Relaxed crystal structures

WRu6Al5 (Cmmm), relaxed in r2SCAN:
{"group": "Cmmm", "cell": {"a": 4.251, "b": 12.71, "c": 6.013}, "sites": [["W", "2a", 0, 0, 0], ["Ru", "4l", 0, 0.5, 0.2513], ["Ru", "8n", 0, 0.1666, 0.2513], ["Al", "2d", 0, 0, 0.5], ["Al", "4i", 0, 0.332, 0], ["Al", "4j", 0, 0.3344, 0.5]]}

MoRu6In5 (Cmmm), relaxed in r2SCAN:
{"group": "Cmmm", "cell": {"a": 4.489, "b": 13.47, "c": 6.39}, "sites": [["Mo", "2a", 0, 0, 0], ["Ru", "4l", 0, 0.5, 0.2394], ["Ru", "8n", 0, 0.1608, 0.2446], ["In", "2d", 0, 0, 0.5], ["In", "4i", 0, 0.3322, 0], ["In", "4j", 0, 0.3327, 0.5]]}

TaRu6Ga5 (Cmmm), relaxed in r2SCAN:
{"group": "Cmmm", "cell": {"a": 4.286, "b": 12.784, "c": 6.056}, "sites": [["Ta", "2a", 0, 0, 0], ["Ru", "4l", 0, 0.5, 0.2577], ["Ru", "8n", 0, 0.1701, 0.2519], ["Ga", "2d", 0, 0, 0.5], ["Ga", "4i", 0, 0.3364, 0], ["Ga", "4j", 0, 0.3352, 0.5]]}

ReRu6Ga5 (Cmmm), relaxed in r2SCAN:
{"group": "Cmmm", "cell": {"a": 4.257, "b": 12.745, "c": 6.029}, "sites": [["Re", "2a", 0, 0, 0], ["Ru", "4l", 0, 0.5, 0.25], ["Ru", "8n", 0, 0.1658, 0.2504], ["Ga", "2d", 0, 0, 0.5], ["Ga", "4i", 0, 0.3329, 0], ["Ga", "4j", 0, 0.3339, 0.5]]}

NbRu6Ga5 (Cmmm), relaxed in r2SCAN:
{"group": "Cmmm", "cell": {"a": 4.288, "b": 12.784, "c": 6.059}, "sites": [["Nb", "2a", 0, 0, 0], ["Ru", "4l", 0, 0.5, 0.2584], ["Ru", "8n", 0, 0.1704, 0.252], ["Ga", "2d", 0, 0, 0.5], ["Ga", "4i", 0, 0.3367, 0], ["Ga", "4j", 0, 0.3351, 0.5]]}

WRu6Ga5 (Cmmm), relaxed in r2SCAN:
{"group": "Cmmm", "cell": {"a": 4.269, "b": 12.754, "c": 6.036}, "sites": [["W", "2a", 0, 0, 0], ["Ru", "4l", 0, 0.5, 0.2525], ["Ru", "8n", 0, 0.1672, 0.251], ["Ga", "2d", 0, 0, 0.5], ["Ga", "4i", 0, 0.3343, 0], ["Ga", "4j", 0, 0.3346, 0.5]]}

MoRu6Al5 (Cmmm), relaxed in r2SCAN:
{"group": "Cmmm", "cell": {"a": 4.249, "b": 12.706, "c": 6.011}, "sites": [["Mo", "2a", 0, 0, 0], ["Ru", "4l", 0, 0.5, 0.2519], ["Ru", "8n", 0, 0.1665, 0.2513], ["Al", "2d", 0, 0, 0.5], ["Al", "4i", 0, 0.3322, 0], ["Al", "4j", 0, 0.3341, 0.5]]}

WRu6In5 (Cmmm), relaxed in r2SCAN:
{"group": "Cmmm", "cell": {"a": 4.484, "b": 13.476, "c": 6.393}, "sites": [["W", "2a", 0, 0, 0], ["Ru", "4l", 0, 0.5, 0.2376], ["Ru", "8n", 0, 0.1603, 0.2442], ["In", "2d", 0, 0, 0.5], ["In", "4i", 0, 0.3315, 0], ["In", "4j", 0, 0.3329, 0.5]]}

MoRu6Ga5 (Cmmm), relaxed in r2SCAN:
{"group": "Cmmm", "cell": {"a": 4.268, "b": 12.748, "c": 6.035}, "sites": [["Mo", "2a", 0, 0, 0], ["Ru", "4l", 0, 0.5, 0.2535], ["Ru", "8n", 0, 0.1675, 0.2511], ["Ga", "2d", 0, 0, 0.5], ["Ga", "4i", 0, 0.3349, 0], ["Ga", "4j", 0, 0.3343, 0.5]]}
